Relaxed structures from a DFT study of interstitial H in amorphous In2O3

They can include metastable forms and reference structures, such as a clean host or a free molecule. Learned potentials proposed many of the starting structures, and made any amorphous part.

A periodic cell (HIn72O108, charge +1), relaxed in r2SCAN:
181
Lattice="13.4625 0 0 0 13.4625 0 0 0 13.4625" pbc="T T T"
O 4.082 8.284 0.02
In 5.4 3.231 0.11
O 11.733 6.841 0.205
O 7.293 6.982 0.172
In 0.715 2.923 0.268
O 12.454 9.517 0.323
In 6.853 13.371 0.474
O 9.602 4.501 0.669
O 1.096 7.217 0.655
In 4.909 10.311 0.691
O 2.866 10.722 0.658
O 12.527 4.199 0.762
In 5.34 6.687 0.824
In 12.426 0.114 0.871
O 10.853 1.633 0.891
In 8.402 10.636 0.859
O 5.316 1.279 0.998
O 8.123 1.535 1.139
O 0.241 11.901 1.172
In 10.813 8.339 1.279
O 2.497 3.205 1.512
O 6.657 4.158 1.464
O 2.887 0.186 1.614
In 8.184 5.77 1.598
O 3.417 6.235 1.611
In 12.96 6.07 1.761
In 2.608 8.318 1.821
O 5.736 11.97 1.763
O 0.017 1.773 1.943
O 8.347 12.378 1.937
In 9.688 0.423 2.268
In 11.675 2.902 2.435
In 12.791 10.23 2.409
In 2.052 11.779 2.351
O 9.592 7.131 2.515
O 4.574 9.197 2.538
In 7.827 2.888 2.729
O 6.269 6.478 2.747
O 10.621 10.028 2.715
In 4.692 0.161 2.815
O 12.553 7.958 2.789
O 1.34 9.794 2.809
O 7.755 9.759 2.8
In 2.807 4.733 2.907
O 11.479 13.01 2.912
In 1.906 1.68 2.95
O 0.938 5.637 3.151
O 11.863 4.785 3.434
O 9.783 2.202 3.453
In 6.278 8.383 3.512
O 8.338 4.82 3.586
In 7.078 11.655 3.648
O 1.262 13.279 3.722
O 3.629 11.76 3.775
O 6.388 0.144 3.96
O 2.591 7.9 4.03
O 6.278 2.957 4.058
In 9.419 8.644 4.06
In 10.122 5.506 4.316
In 0.515 7.747 4.277
O 3.58 1.223 4.372
O 1.871 3.339 4.36
In 6.32 5.034 4.415
In 10.66 11.514 4.435
O 12.481 2.145 4.465
O 4.178 4.921 4.478
O 12.765 11.204 4.497
In 12.898 0.006 4.616
In 3.76 9.731 4.564
O 8.768 12.332 4.741
In 0.098 4.392 4.779
O 7.701 7.869 4.976
O 5.887 10.553 5.149
O 10.584 7.224 5.239
O 4.957 7.973 5.26
In 2.747 12.883 5.308
In 6.516 1.525 5.494
In 10.752 2.085 5.644
In 3.338 6.53 5.572
O 1.002 6.218 5.674
O 10 9.938 5.68
In 3.288 2.949 5.888
O 11.135 13.296 5.892
O 10.313 4.157 6.009
O 13.104 8.715 5.999
O 8.613 1.828 6.134
O 2.466 10.42 6.089
In 0.305 10.692 6.414
O 0.893 12.767 6.375
O 6.867 4.643 6.469
In 6.55 8.647 6.513
H 8.508 10.383 6.589
In 8.851 13.213 6.626
O 13.105 4.021 6.722
O 5.077 2.296 6.847
In 11.084 8.493 6.778
O 3.977 12.846 7.046
O 6.753 13.41 6.995
O 1.999 1.836 7.117
O 3.716 4.866 7.138
In 5.761 11.566 7.078
In 8.604 3.822 7.262
O 2.805 7.57 7.264
O 7.802 10.418 7.292
In 0.613 7.286 7.47
O 11.539 1.795 7.732
In 11.554 4.976 7.676
O 5.077 9.767 7.834
In 5.487 4.116 8.027
In 2.974 9.571 8.029
In 0.273 2.581 8.116
O 12.043 6.981 8.072
O 12.584 11.236 8.146
In 2.038 13.342 8.136
O 6.803 7.566 8.219
In 11.709 13.152 8.183
O 9.683 12.443 8.306
In 5.208 0.677 8.39
O 9.621 5.366 8.354
O 0.94 9.151 8.395
O 10.064 8.731 8.592
O 8.885 2.515 8.893
O 1.14 5.829 8.862
In 3.138 6.162 8.872
O 0.216 0.492 8.99
In 9.167 10.529 9.08
O 2.291 11.39 9.174
In 8.194 6.527 9.304
O 12.33 3.863 9.358
O 7.03 4.724 9.425
O 5.603 2.377 9.512
O 5.704 12.291 9.458
O 3.42 0.651 9.592
In 5.783 8.789 9.639
O 3.816 8.01 9.661
In 10.777 2.505 9.779
In 0.218 10.406 9.838
O 1.447 3.035 9.871
O 4.224 4.696 9.909
In 11.19 7.526 9.993
In 3.419 2.681 10.344
O 11.328 0.567 10.403
In 7.492 2.669 10.388
O 7.556 9.803 10.368
In 0.46 4.84 10.516
In 3.786 12.125 10.531
O 10.092 11.22 10.8
O 6.526 7.226 10.928
O 12.273 9.038 10.946
In 13.415 0.326 11.005
O 9.373 7.1 10.964
O 4.638 10.185 11.075
In 5.852 5.289 11.173
O 12.408 6.182 11.223
In 6.542 11.353 11.392
O 13.147 11.734 11.416
O 1.92 6.891 11.505
O 8.572 1.345 11.649
O 10.433 3.512 11.612
In 3.21 8.602 11.572
In 9.783 13.107 11.625
O 1.382 9.589 11.67
O 2.307 12.863 11.915
O 6.879 3.66 12.093
In 7.974 8.286 12.127
O 3.897 2.355 12.318
In 11.373 10.552 12.292
O 1.32 4.315 12.374
In 0.013 7.884 12.38
O 5.189 12.664 12.416
O 8.034 12.22 12.626
In 11.16 5.094 12.707
O 0.092 1.156 12.808
O 4.617 5.224 12.894
In 1.253 11.291 12.854
In 3.659 0.479 13.16
In 9.265 2.66 13.164
In 2.52 5.784 13.152
O 6.737 9.895 13.18
O 9.59 9.305 13.254
O 10.953 12.428 13.27

A periodic cell (HIn72O108, charge +1), relaxed in HSE06:
181
Lattice="13.4625 0 0 0 13.4625 0 0 0 13.4625" pbc="T T T"
In 5.41 3.231 0.078
O 4.036 8.315 0.073
O 7.269 7.019 0.192
In 0.671 2.926 0.271
O 11.726 6.838 0.251
O 12.415 9.506 0.335
In 6.862 13.38 0.462
O 9.563 4.514 0.622
O 2.99 11.026 0.559
O 1.078 7.174 0.685
O 12.512 4.205 0.817
In 5.324 6.685 0.821
In 4.897 10.3 0.755
In 12.428 0.106 0.862
O 10.868 1.625 0.921
In 8.349 10.637 0.856
O 5.341 1.288 0.976
O 8.144 1.54 1.11
O 0.253 11.908 1.138
In 10.786 8.357 1.266
O 6.651 4.169 1.441
O 2.425 3.255 1.524
O 2.911 0.263 1.617
In 8.18 5.79 1.585
O 3.412 6.21 1.616
In 12.955 6.078 1.797
O 5.743 11.995 1.754
O 0.006 1.765 1.943
In 2.592 8.228 1.883
O 8.353 12.381 1.926
In 9.684 0.423 2.276
In 2.078 11.831 2.307
In 12.84 10.187 2.389
In 11.684 2.88 2.479
O 9.58 7.154 2.501
O 4.547 9.194 2.576
In 7.849 2.912 2.678
O 6.254 6.483 2.748
O 1.422 9.832 2.652
O 10.65 9.996 2.732
In 4.708 0.19 2.798
O 12.605 7.971 2.829
O 7.717 9.776 2.792
In 1.899 1.707 2.936
In 2.777 4.741 2.932
O 11.466 13.001 2.904
O 0.919 5.643 3.203
O 9.765 2.203 3.435
O 11.86 4.765 3.478
In 6.269 8.382 3.519
O 8.341 4.839 3.562
In 7.078 11.659 3.658
O 1.258 13.304 3.692
O 3.603 11.774 3.783
O 6.368 0.128 3.976
O 6.326 2.937 4.031
O 2.535 7.916 4.072
In 9.426 8.629 4.063
O 3.575 1.257 4.339
In 10.116 5.471 4.346
O 1.862 3.344 4.382
In 6.31 4.998 4.383
In 0.478 7.689 4.359
In 10.679 11.485 4.413
O 12.455 2.119 4.472
O 4.174 4.962 4.464
O 12.793 11.183 4.452
In 3.746 9.756 4.575
In 12.891 13.459 4.571
O 8.787 12.303 4.733
In 0.094 4.385 4.818
O 7.691 7.923 4.978
O 10.575 7.2 5.243
O 5.873 10.574 5.172
O 4.94 8.001 5.262
In 2.755 12.953 5.273
In 6.552 1.523 5.482
In 3.348 6.548 5.586
In 10.769 2.054 5.693
O 0.984 6.197 5.74
O 10.035 9.915 5.66
In 3.272 2.942 5.905
O 11.17 13.263 5.877
O 10.304 4.124 6.023
O 13.124 8.717 6.069
O 2.435 10.345 6.113
O 8.637 1.787 6.158
O 0.926 12.771 6.331
O 6.865 4.595 6.44
In 0.316 10.718 6.355
In 6.534 8.671 6.513
H 8.502 10.374 6.6
In 8.846 13.167 6.615
O 13.064 3.989 6.737
O 5.079 2.28 6.804
In 11.091 8.474 6.776
O 3.958 12.852 7.013
O 6.754 13.394 6.974
O 1.984 1.838 7.117
O 3.729 4.842 7.132
In 5.731 11.567 7.101
In 8.601 3.824 7.263
O 2.818 7.533 7.296
O 7.807 10.417 7.301
In 0.616 7.268 7.538
O 11.546 1.754 7.745
In 11.533 4.964 7.697
O 5.057 9.756 7.844
In 5.488 4.082 8.005
In 2.963 9.545 8.04
In 0.264 2.565 8.127
O 12.039 6.956 8.092
O 12.674 11.237 8.124
In 2.032 13.327 8.115
O 6.84 7.613 8.218
In 11.728 13.122 8.168
O 9.592 5.399 8.307
O 9.713 12.407 8.273
In 5.203 0.676 8.352
O 10.146 8.788 8.596
O 1.006 9.04 8.562
O 8.907 2.579 8.92
O 1.157 5.798 8.903
In 3.145 6.132 8.882
O 0.225 0.48 8.987
In 9.162 10.521 9.09
O 2.3 11.391 9.158
In 8.175 6.516 9.303
O 12.306 3.847 9.355
O 6.997 4.738 9.398
O 5.678 12.285 9.398
O 3.425 0.669 9.543
O 5.634 2.359 9.464
In 5.781 8.78 9.64
O 3.855 7.941 9.715
In 10.782 2.476 9.807
In 0.241 10.401 9.845
O 1.419 3.014 9.888
O 4.203 4.647 9.904
In 11.2 7.55 10.007
O 11.333 0.543 10.394
In 3.391 2.655 10.351
In 7.483 2.665 10.38
O 7.537 9.815 10.378
In 0.419 4.815 10.523
In 3.791 12.148 10.499
O 10.087 11.212 10.806
O 9.36 7.145 10.923
O 6.535 7.21 10.925
In 13.417 0.325 10.998
O 12.29 9.038 10.976
O 4.621 10.193 11.044
In 5.811 5.291 11.142
O 12.396 6.185 11.245
In 6.509 11.342 11.405
O 13.168 11.734 11.397
O 8.633 1.376 11.618
O 1.912 6.925 11.563
In 3.211 8.612 11.587
In 9.78 13.094 11.616
O 10.54 3.483 11.655
O 1.396 9.605 11.734
O 2.304 12.927 11.853
O 6.825 3.67 12.039
In 7.963 8.286 12.123
O 3.889 2.348 12.318
In 11.392 10.566 12.287
O 5.217 12.754 12.315
O 1.268 4.325 12.386
In 0.029 7.888 12.405
O 8.015 12.231 12.609
In 11.182 5.095 12.747
O 0.062 1.168 12.796
In 1.297 11.35 12.826
O 4.601 5.244 12.886
In 3.673 0.456 13.15
In 9.346 2.633 13.165
In 2.499 5.765 13.159
O 6.693 9.913 13.182
O 10.972 12.44 13.235
O 9.547 9.317 13.265

A periodic cell (HIn72O108, charge +1), relaxed in r2SCAN:
181
Lattice="13.4625 0 0 0 13.4625 0 0 0 13.4625" pbc="T T T"
O 4.087 8.287 0.03
In 5.404 3.233 0.117
O 11.761 6.847 0.195
O 7.296 6.984 0.167
In 0.728 2.928 0.275
O 12.437 9.538 0.332
In 6.843 13.373 0.476
O 9.61 4.507 0.658
O 1.107 7.233 0.667
In 4.906 10.316 0.704
O 2.861 10.716 0.673
O 12.539 4.208 0.77
In 5.35 6.696 0.834
In 8.383 10.647 0.849
In 12.438 0.12 0.854
O 10.87 1.656 0.861
O 5.316 1.286 1.008
O 8.12 1.547 1.11
In 10.827 8.345 1.249
O 0.245 11.902 1.184
O 2.506 3.214 1.523
O 6.667 4.164 1.466
O 2.893 0.187 1.623
In 8.193 5.77 1.589
O 3.429 6.242 1.625
In 12.973 6.08 1.767
In 2.626 8.326 1.841
O 5.742 11.972 1.774
O 0.026 1.776 1.945
O 8.359 12.38 1.948
In 9.695 0.444 2.197
In 11.684 2.908 2.434
In 12.805 10.219 2.414
In 2.058 11.78 2.365
O 9.616 7.127 2.477
O 4.582 9.205 2.553
In 7.838 2.89 2.724
In 4.7 0.168 2.826
O 6.287 6.488 2.758
O 12.562 7.968 2.795
O 1.346 9.792 2.833
O 7.755 9.759 2.794
O 10.621 10.027 2.76
In 2.814 4.742 2.921
O 11.486 13.047 2.888
In 1.916 1.685 2.955
O 0.949 5.653 3.159
O 9.787 2.199 3.428
O 11.873 4.796 3.438
In 6.276 8.387 3.543
O 8.355 4.831 3.584
In 7.065 11.656 3.66
O 1.275 13.283 3.73
O 3.638 11.768 3.781
O 6.415 0.164 3.948
In 9.412 8.645 3.984
O 6.289 2.963 4.052
O 2.62 7.912 4.057
In 10.136 5.513 4.324
In 0.538 7.759 4.283
O 3.589 1.229 4.38
O 1.873 3.346 4.366
In 6.331 5.033 4.414
In 10.666 11.598 4.355
O 12.481 2.158 4.469
O 4.189 4.933 4.485
O 12.743 11.206 4.489
In 12.924 0.028 4.635
In 3.797 9.751 4.604
In 0.102 4.403 4.79
O 8.764 12.276 4.765
O 7.747 7.92 4.981
O 10.581 7.28 5.193
O 5.879 10.58 5.162
O 5.009 7.999 5.304
In 2.769 12.885 5.324
In 6.524 1.536 5.495
In 10.741 2.063 5.636
In 3.39 6.557 5.59
O 0.995 6.229 5.678
O 10.015 9.97 5.721
In 3.288 2.962 5.894
O 11.144 13.291 5.865
O 10.327 4.155 6.001
O 13.084 8.719 6.007
O 8.627 1.804 6.13
O 2.443 10.422 6.09
H 9.191 10.245 6.212
In 0.294 10.7 6.407
O 0.892 12.777 6.367
O 6.876 4.632 6.464
In 6.653 8.767 6.532
In 8.814 13.16 6.648
O 13.127 4.026 6.736
O 5.074 2.31 6.842
In 11.109 8.416 6.81
O 6.738 13.455 7.009
O 2.011 1.837 7.125
O 3.727 4.879 7.143
O 3.979 12.828 7.072
In 5.843 11.557 7.184
In 8.613 3.815 7.251
O 2.804 7.571 7.276
O 7.781 10.516 7.313
In 0.627 7.271 7.481
O 11.549 1.795 7.724
In 11.559 4.938 7.699
O 5.041 9.765 7.856
In 5.492 4.119 8.027
In 2.961 9.579 8.032
In 0.282 2.574 8.123
O 12.058 6.946 8.093
O 12.598 11.242 8.142
In 2.04 13.335 8.138
O 6.831 7.586 8.199
In 11.715 13.156 8.181
O 9.62 5.38 8.326
O 9.703 12.476 8.327
In 5.182 0.688 8.381
O 0.935 9.131 8.416
O 10.082 8.748 8.579
O 8.893 2.525 8.887
O 1.153 5.81 8.869
In 3.147 6.161 8.883
O 0.221 0.49 8.988
In 9.091 10.537 9.03
O 2.272 11.391 9.187
In 8.188 6.524 9.299
O 12.337 3.842 9.373
O 7.031 4.719 9.425
O 5.596 2.378 9.512
O 5.705 12.307 9.479
O 3.411 0.65 9.606
In 5.781 8.776 9.623
O 3.823 7.992 9.683
In 10.777 2.487 9.785
In 0.219 10.409 9.84
O 1.445 3.02 9.89
O 4.226 4.689 9.92
In 11.186 7.534 10.002
O 11.344 0.559 10.407
In 3.421 2.681 10.353
In 7.488 2.663 10.374
O 7.537 9.78 10.399
In 0.466 4.833 10.525
In 3.778 12.125 10.536
O 10.057 11.197 10.775
O 6.529 7.21 10.916
In 13.433 0.326 11.005
O 9.371 7.103 10.958
O 12.274 9.038 10.957
O 4.625 10.192 11.08
In 5.856 5.281 11.18
O 12.412 6.179 11.216
In 6.529 11.346 11.399
O 13.143 11.735 11.421
O 1.917 6.895 11.517
O 8.594 1.347 11.617
O 10.437 3.525 11.602
In 3.214 8.606 11.581
In 9.776 13.092 11.595
O 1.381 9.588 11.68
O 2.303 12.86 11.925
O 6.887 3.647 12.095
In 7.966 8.291 12.117
O 3.898 2.357 12.328
In 11.357 10.558 12.274
O 1.33 4.324 12.385
In 0.025 7.879 12.377
O 5.186 12.663 12.437
O 8.027 12.225 12.627
In 11.177 5.093 12.708
O 0.111 1.162 12.808
O 4.625 5.226 12.906
In 1.25 11.288 12.864
In 9.259 2.674 13.137
In 3.655 0.481 13.168
In 2.529 5.795 13.166
O 6.725 9.896 13.187
O 9.583 9.315 13.255
O 10.945 12.437 13.26

A periodic cell (HIn72O108, charge +1), relaxed in HSE06:
181
Lattice="13.4625 0 0 0 13.4625 0 0 0 13.4625" pbc="T T T"
In 5.415 3.236 0.084
O 4.041 8.318 0.086
O 11.759 6.849 0.237
O 7.272 7.024 0.185
In 0.68 2.933 0.279
O 12.396 9.535 0.348
In 6.848 13.383 0.459
O 9.571 4.521 0.607
O 2.987 11.022 0.573
O 1.092 7.19 0.699
In 12.438 0.112 0.845
O 12.522 4.217 0.826
In 5.334 6.694 0.83
In 4.896 10.306 0.77
In 8.333 10.651 0.845
O 10.885 1.647 0.889
O 5.343 1.301 0.992
O 8.14 1.552 1.077
O 0.259 11.911 1.149
In 10.796 8.368 1.229
O 6.661 4.181 1.441
O 2.433 3.269 1.536
O 2.918 0.267 1.627
In 8.19 5.792 1.57
O 3.425 6.216 1.63
In 12.967 6.092 1.804
O 5.751 11.999 1.769
O 0.013 1.77 1.946
In 2.612 8.236 1.904
O 8.366 12.384 1.936
In 9.689 0.447 2.204
In 2.087 11.834 2.32
In 12.859 10.175 2.394
In 11.69 2.888 2.477
O 9.603 7.155 2.452
O 4.554 9.203 2.594
In 7.857 2.916 2.668
O 1.434 9.832 2.675
In 4.72 0.204 2.81
O 6.272 6.497 2.759
O 12.618 7.983 2.84
O 7.72 9.775 2.785
O 10.642 9.992 2.78
In 1.91 1.715 2.939
In 2.782 4.753 2.949
O 11.472 13.039 2.878
O 0.927 5.659 3.214
O 9.766 2.204 3.404
O 11.866 4.779 3.483
O 8.359 4.854 3.558
In 6.268 8.388 3.551
In 7.065 11.66 3.668
O 1.273 13.312 3.698
O 3.613 11.788 3.791
O 6.395 0.146 3.971
O 6.338 2.942 4.022
In 9.418 8.63 3.979
O 2.566 7.921 4.101
O 3.585 1.268 4.346
In 10.687 11.575 4.328
O 1.864 3.353 4.389
In 6.322 4.997 4.378
In 10.128 5.473 4.361
In 0.504 7.698 4.368
O 12.772 11.182 4.435
O 12.449 2.135 4.475
O 4.188 4.975 4.472
In 12.921 0.025 4.585
In 3.785 9.781 4.613
In 0.094 4.394 4.83
O 8.784 12.238 4.761
O 7.741 7.981 4.981
O 10.564 7.255 5.198
O 5.865 10.6 5.18
O 4.997 8.031 5.306
In 2.778 12.962 5.288
In 6.562 1.537 5.486
In 3.415 6.579 5.607
In 10.755 2.025 5.692
O 0.957 6.205 5.75
O 10.051 9.948 5.707
O 11.19 13.253 5.844
In 3.271 2.956 5.912
O 10.315 4.117 6.019
O 13.101 8.722 6.079
O 2.408 10.34 6.109
O 8.65 1.754 6.156
H 9.238 10.232 6.19
In 0.3 10.729 6.339
O 0.926 12.781 6.32
O 6.875 4.581 6.431
In 6.647 8.8 6.533
In 8.791 13.1 6.643
O 5.074 2.295 6.799
O 13.081 3.986 6.752
In 11.115 8.387 6.811
O 3.958 12.832 7.041
O 6.731 13.441 6.992
O 1.994 1.837 7.123
O 3.743 4.859 7.138
In 5.815 11.555 7.207
In 8.608 3.818 7.256
O 2.817 7.533 7.308
O 7.763 10.535 7.336
In 0.63 7.252 7.552
O 11.554 1.749 7.737
In 11.538 4.926 7.723
O 5.016 9.755 7.871
In 5.494 4.084 8.004
In 2.946 9.555 8.036
In 0.273 2.555 8.135
O 12.051 6.922 8.115
O 12.688 11.239 8.118
In 2.032 13.318 8.116
O 6.873 7.637 8.199
In 11.734 13.122 8.166
In 5.173 0.687 8.345
O 9.594 5.414 8.28
O 9.737 12.432 8.287
O 10.152 8.797 8.581
O 1.009 9.012 8.596
O 8.915 2.589 8.916
O 1.169 5.776 8.91
In 3.153 6.129 8.895
O 0.229 0.475 8.986
In 9.082 10.524 9.037
O 2.277 11.39 9.169
In 8.172 6.515 9.298
O 12.313 3.823 9.371
O 7 4.732 9.392
O 5.678 12.306 9.437
O 5.625 2.359 9.464
O 3.413 0.666 9.557
In 5.78 8.767 9.625
O 3.873 7.907 9.75
In 10.78 2.456 9.814
In 0.243 10.405 9.845
O 1.416 2.998 9.908
O 4.205 4.637 9.914
In 11.195 7.558 10.018
O 11.347 0.534 10.398
In 3.393 2.653 10.361
In 7.478 2.658 10.367
O 7.515 9.79 10.414
In 0.424 4.804 10.532
In 3.778 12.145 10.504
O 10.053 11.19 10.777
O 9.362 7.143 10.921
O 6.548 7.19 10.909
In 13.432 0.325 10.999
O 12.29 9.038 10.988
In 5.814 5.284 11.146
O 4.601 10.202 11.052
O 12.401 6.182 11.238
In 6.495 11.339 11.412
O 13.167 11.734 11.401
O 8.654 1.378 11.585
O 10.548 3.494 11.645
O 1.911 6.925 11.575
In 3.214 8.613 11.598
In 9.771 13.078 11.586
O 1.394 9.601 11.748
O 2.302 12.923 11.864
O 6.831 3.658 12.038
In 7.956 8.292 12.11
O 3.89 2.35 12.329
In 11.376 10.573 12.266
O 1.276 4.333 12.397
In 0.043 7.881 12.401
O 5.222 12.756 12.351
O 8.01 12.234 12.61
In 11.198 5.098 12.746
O 0.082 1.173 12.796
In 1.294 11.345 12.836
O 4.61 5.247 12.896
In 9.344 2.645 13.137
In 3.67 0.46 13.159
In 2.508 5.772 13.173
O 6.679 9.917 13.192
O 10.966 12.448 13.222
O 9.541 9.331 13.26

A periodic cell (HIn72O108, charge +1), relaxed in r2SCAN:
181
Lattice="13.4625 0 0 0 13.4625 0 0 0 13.4625" pbc="T T T"
In 5.315 3.29 0.074
O 3.989 8.377 0.101
In 6.801 0.083 0.161
O 11.711 6.868 0.222
In 0.743 2.968 0.259
O 7.297 7.089 0.297
O 12.443 9.526 0.313
O 3.139 11.318 0.45
O 9.585 4.523 0.647
O 12.533 4.245 0.709
O 1.073 7.157 0.705
In 12.483 0.143 0.806
O 10.882 1.697 0.784
In 5.323 6.776 0.829
In 4.922 10.33 0.807
O 5.326 1.321 0.941
In 8.317 10.722 0.968
O 8.141 1.438 1.125
O 0.299 11.934 1.105
In 10.766 8.364 1.252
O 6.702 4.086 1.419
O 2.501 3.308 1.517
O 2.955 0.334 1.645
In 8.152 5.744 1.626
O 3.431 6.239 1.645
O 6 12.041 1.678
In 12.93 6.082 1.789
O 0.04 1.826 1.927
In 2.591 8.206 1.927
In 9.756 0.428 2.099
In 2.128 11.888 2.267
In 11.679 2.936 2.365
In 12.882 10.186 2.367
O 8.835 12.112 2.512
O 9.627 7.085 2.553
O 4.6 9.178 2.591
O 1.502 9.886 2.557
In 7.814 2.825 2.725
O 10.685 9.946 2.684
In 4.807 0.242 2.778
O 6.232 6.415 2.77
O 12.663 7.991 2.841
O 7.694 9.725 2.828
O 11.573 13.074 2.776
In 1.938 1.729 2.94
In 2.791 4.774 2.964
O 0.906 5.653 3.227
O 9.794 2.187 3.367
O 11.844 4.79 3.413
O 8.317 4.774 3.598
In 6.319 8.304 3.573
In 7.007 11.599 3.708
O 3.721 11.803 3.695
O 1.291 13.31 3.676
O 6.514 0.149 3.934
O 6.224 2.906 4.007
O 2.555 7.946 4.127
In 9.535 8.591 4.101
In 10.54 11.557 4.192
In 10.098 5.495 4.318
O 12.749 11.236 4.349
O 3.642 1.244 4.363
O 12.483 2.18 4.429
O 1.86 3.334 4.37
In 6.29 4.968 4.423
In 0.483 7.635 4.413
In 12.87 0.032 4.498
O 4.151 4.932 4.534
In 3.818 9.764 4.574
In 0.064 4.337 4.784
O 7.791 7.873 5.013
O 5.816 10.56 5.221
In 2.791 12.895 5.239
O 10.712 7.143 5.312
O 5.013 7.968 5.315
O 8.53 11.828 5.257
In 6.452 1.514 5.496
In 10.711 2.066 5.545
O 10.28 9.923 5.543
O 10.906 13.305 5.563
In 3.385 6.567 5.676
O 1.063 6.17 5.8
In 3.257 2.991 5.908
H 8.457 11.069 5.894
O 10.272 4.125 5.995
O 2.388 10.451 5.998
O 8.57 1.84 6.077
O 13.227 8.725 6.141
In 0.214 10.794 6.223
O 0.868 12.827 6.268
O 6.824 4.546 6.456
In 6.665 8.695 6.568
O 13.031 3.987 6.707
O 5.011 2.276 6.833
In 11.151 8.527 6.813
In 8.851 13.332 6.761
O 3.952 12.801 7.022
O 6.73 13.436 7.008
O 1.96 1.901 7.153
O 3.726 4.87 7.171
In 8.573 3.798 7.263
In 5.813 11.501 7.262
O 2.886 7.569 7.431
O 7.661 10.432 7.423
In 11.509 5.01 7.628
In 0.667 7.243 7.611
O 11.491 1.652 7.661
In 2.874 9.678 7.919
O 4.953 9.671 7.932
In 2.024 13.355 8.04
In 0.16 2.513 8.084
In 5.46 4.037 8.052
O 12.076 6.972 8.113
O 12.624 11.155 8.078
O 6.886 7.533 8.236
O 9.708 12.439 8.344
In 11.71 13.07 8.347
In 5.188 0.666 8.363
O 9.595 5.312 8.374
O 10.102 8.743 8.609
O 1.122 8.917 8.796
O 0.186 0.394 8.916
O 8.832 2.456 8.89
O 1.161 5.628 8.879
In 3.138 6.069 8.951
In 9.067 10.498 9.03
O 2.231 11.422 9.103
O 12.256 3.834 9.295
O 6.966 4.723 9.416
In 8.229 6.479 9.405
O 5.676 12.25 9.417
O 3.391 0.645 9.522
O 5.634 2.315 9.486
In 5.808 8.673 9.652
In 10.728 2.494 9.75
In 0.229 10.418 9.843
O 4.114 4.48 9.932
O 1.19 2.723 10.042
In 11.229 7.553 10.014
O 4.233 7.359 10.163
O 11.354 0.6 10.427
In 3.264 2.588 10.394
In 7.448 2.703 10.408
O 7.546 9.754 10.442
In 3.77 12.109 10.441
In 0.369 4.725 10.53
O 10.062 11.229 10.767
In 0.151 0.453 10.955
O 6.768 7.15 10.961
O 12.286 9.067 10.981
O 4.57 10.128 10.969
In 5.695 5.377 11.092
O 9.497 7.047 11.061
O 12.407 6.147 11.23
In 6.506 11.255 11.446
O 13.154 11.81 11.363
O 1.823 6.943 11.549
O 10.326 3.542 11.56
In 3.202 8.563 11.568
In 9.782 13.116 11.611
O 8.427 1.29 11.735
O 1.417 9.625 11.753
O 2.268 12.958 11.756
O 6.762 3.725 12.053
In 8.049 8.293 12.185
O 5.257 12.8 12.221
O 1.403 4.281 12.308
In 11.37 10.6 12.283
O 3.811 2.306 12.352
In 0.015 7.914 12.421
In 11.081 5.159 12.658
O 8.071 12.17 12.739
O 0.156 1.188 12.806
In 1.29 11.374 12.796
O 4.584 5.309 12.902
In 3.626 0.384 13.147
In 9.236 2.687 13.149
In 2.484 5.799 13.16
O 6.681 9.9 13.206
O 9.542 9.396 13.305
O 10.939 12.474 13.273
